Relaxed structures: Ga2GeO5

In Ga2GeO5, one Ge atom in 4 was replaced by Be or W. All runs used one cell of 32 atoms, in which the atoms and the lattice relaxed.

Be substituting for Ge in Ga2GeO5 (Pnnm), 1 in 4, spin-polarized, relaxed in r2SCAN:
32
Lattice="0 0 5.8366 8.0117 0.0588 0 0.06 8.2845 0" pbc="T T T"
O 0.623 1.039 0
Ge 6.098 2.105 0
Ga 1.103 2.816 0
O 4.612 3.04 0
O 7.331 3.399 0
O 3.367 5.272 0
Ga 6.938 5.301 0
O 0.824 5.398 0
Be 2.152 6.313 0
O 7.378 7.18 0
O 6.227 1.102 1.427
O 1.912 7.207 1.362
Ga 0.187 8.175 1.441
O 2.098 3.155 1.501
Ga 3.971 4.231 1.466
O 5.867 5.207 1.51
O 3.197 0.85 2.918
O 0.567 1.117 2.918
Ga 5.077 1.218 2.918
Ge 2.024 2.118 2.918
O 4.52 3.051 2.918
O 3.429 5.323 2.918
Ge 6.025 6.237 2.918
Ga 2.979 7.147 2.918
O 7.557 7.122 2.918
O 4.871 7.519 2.918
O 2.098 3.155 4.336
O 5.867 5.207 4.327
O 6.227 1.102 4.41
Ga 3.971 4.231 4.371
Ga 0.187 8.175 4.395
O 1.912 7.207 4.474

Be substituting for Ge in Ga2GeO5 (Pnnm), 1 in 4, spin-polarized, relaxed in PBEsol:
32
Lattice="0 0 5.8603 8.0093 0.0431 0 0.0437 8.2879 0" pbc="T T T"
O 0.611 1.063 0
Ge 6.096 2.084 0
Ga 1.096 2.856 0
O 4.594 3.019 0
O 7.313 3.398 0
O 3.358 5.271 0
Ga 6.944 5.306 0
O 0.846 5.351 0
Be 2.125 6.314 0
O 7.356 7.182 0
O 6.224 1.078 1.435
O 1.89 7.201 1.366
Ga 0.173 8.185 1.446
O 2.101 3.172 1.508
Ga 3.97 4.218 1.469
O 5.854 5.187 1.51
O 3.191 0.834 2.93
O 0.554 1.13 2.93
Ga 5.077 1.197 2.93
Ge 2.028 2.124 2.93
O 4.499 3.029 2.93
O 3.442 5.316 2.93
Ge 5.999 6.223 2.93
Ga 2.943 7.136 2.93
O 7.542 7.109 2.93
O 4.843 7.515 2.93
O 6.224 1.078 4.426
O 2.101 3.172 4.352
Ga 3.97 4.218 4.392
O 5.854 5.187 4.35
Ga 0.173 8.185 4.415
O 1.89 7.201 4.495

Be substituting for Ge in Ga2GeO5 (Pnnm), 1 in 4, spin-polarized, relaxed in HSE06:
32
Lattice="0 0 5.8397 8.0665 0.0504 0 0.0514 8.3202 0" pbc="T T T"
O 0.576 1.01 0
Ge 6.121 2.113 0
Ga 1.093 2.769 0
O 4.668 3.105 0
O 7.387 3.403 0
O 3.378 5.296 0
Ga 6.906 5.268 0
O 0.8 5.483 0
Be 2.224 6.403 0
O 7.456 7.15 0
O 6.232 1.129 1.427
O 1.933 7.218 1.371
O 2.083 3.144 1.493
Ga 3.974 4.258 1.469
O 5.901 5.238 1.528
Ga 0.28 8.171 1.462
O 3.228 0.847 2.92
O 0.609 1.101 2.92
Ga 5.097 1.234 2.92
Ge 2.069 2.118 2.92
O 4.485 3.064 2.92
O 3.461 5.346 2.92
Ge 6.049 6.291 2.92
Ga 2.986 7.167 2.92
O 7.587 7.163 2.92
O 4.887 7.552 2.92
O 2.083 3.144 4.346
O 5.901 5.238 4.311
O 6.232 1.129 4.413
Ga 3.974 4.258 4.371
Ga 0.28 8.171 4.378
O 1.933 7.218 4.469

W substituting for Ge in Ga2GeO5 (Pnnm), 1 in 4, spin-polarized, relaxed in r2SCAN:
32
Lattice="0 0 5.8857 8.1334 0.0797 0 0.0812 8.4302 0" pbc="T T T"
O 0.599 1.144 0
Ge 6.126 2.127 0
Ga 1.086 2.971 0
O 4.638 3.05 0
O 7.308 3.388 0
O 0.825 4.891 0
O 3.515 5.301 0
Ga 7.101 5.368 0
W 1.852 6.447 0
O 7.912 7.271 0
O 6.278 1.086 1.421
Ga 0.007 0.06 1.471
O 2.219 3.133 1.513
Ga 4.046 4.237 1.503
O 6.023 5.39 1.512
O 1.929 7.52 1.552
O 3.302 0.902 2.943
O 0.54 1.25 2.943
Ga 5.15 1.254 2.943
Ge 2.076 2.13 2.943
O 4.719 3.136 2.943
O 3.504 5.416 2.943
Ge 6.179 6.39 2.943
Ga 3.151 7.312 2.943
O 7.645 7.392 2.943
O 4.988 7.659 2.943
O 1.929 7.52 4.333
Ga 0.007 0.06 4.414
O 2.219 3.133 4.373
Ga 4.046 4.237 4.382
O 6.023 5.39 4.374
O 6.278 1.086 4.465

W substituting for Ge in Ga2GeO5 (Pnnm), 1 in 4, spin-polarized, relaxed in PBEsol:
32
Lattice="0 0 5.9175 8.1545 0.0783 0 0.0798 8.4521 0" pbc="T T T"
O 0.599 1.133 0
Ge 6.14 2.142 0
Ga 1.1 2.96 0
O 4.65 3.094 0
O 7.345 3.403 0
O 0.831 4.914 0
O 3.484 5.354 0
Ga 7.102 5.375 0
W 1.85 6.451 0
O 7.956 7.266 0
O 6.29 1.085 1.427
Ga 8.136 0.145 1.481
O 2.227 3.157 1.516
Ga 4.071 4.261 1.517
O 6.008 5.389 1.512
O 1.955 7.511 1.536
O 3.304 0.891 2.959
O 0.541 1.243 2.959
Ga 5.161 1.261 2.959
Ge 2.084 2.146 2.959
O 4.72 3.139 2.959
O 3.525 5.437 2.959
Ge 6.192 6.395 2.959
Ga 3.17 7.333 2.959
O 7.683 7.389 2.959
O 5.011 7.689 2.959
Ga 8.136 0.145 4.436
O 2.227 3.157 4.401
Ga 4.071 4.261 4.401
O 6.008 5.389 4.405
O 1.955 7.511 4.382
O 6.29 1.085 4.491

W substituting for Ge in Ga2GeO5 (Pnnm), 1 in 4, spin-polarized, relaxed in HSE06:
32
Lattice="0 0 5.8817 8.1567 0.0955 0 0.0978 8.4421 0" pbc="T T T"
O 0.598 1.151 0
Ge 6.151 2.146 0
Ga 1.083 2.982 0
O 4.664 3.064 0
O 7.332 3.404 0
O 0.824 4.897 0
O 3.529 5.3 0
Ga 7.132 5.388 0
W 1.849 6.459 0
O 7.961 7.308 0
O 6.3 1.113 1.422
Ga 0.021 0.06 1.47
O 2.222 3.129 1.513
Ga 4.04 4.242 1.5
O 6.077 5.428 1.516
O 1.953 7.52 1.557
O 3.319 0.908 2.941
O 0.561 1.246 2.941
Ga 5.167 1.264 2.941
Ge 2.091 2.127 2.941
O 4.715 3.146 2.941
O 3.532 5.424 2.941
Ge 6.219 6.425 2.941
Ga 3.178 7.322 2.941
O 7.672 7.442 2.941
O 5.014 7.677 2.941
O 1.953 7.52 4.325
Ga 0.021 0.06 4.412
O 2.222 3.129 4.369
Ga 4.04 4.242 4.382
O 6.077 5.428 4.365
O 6.3 1.113 4.46
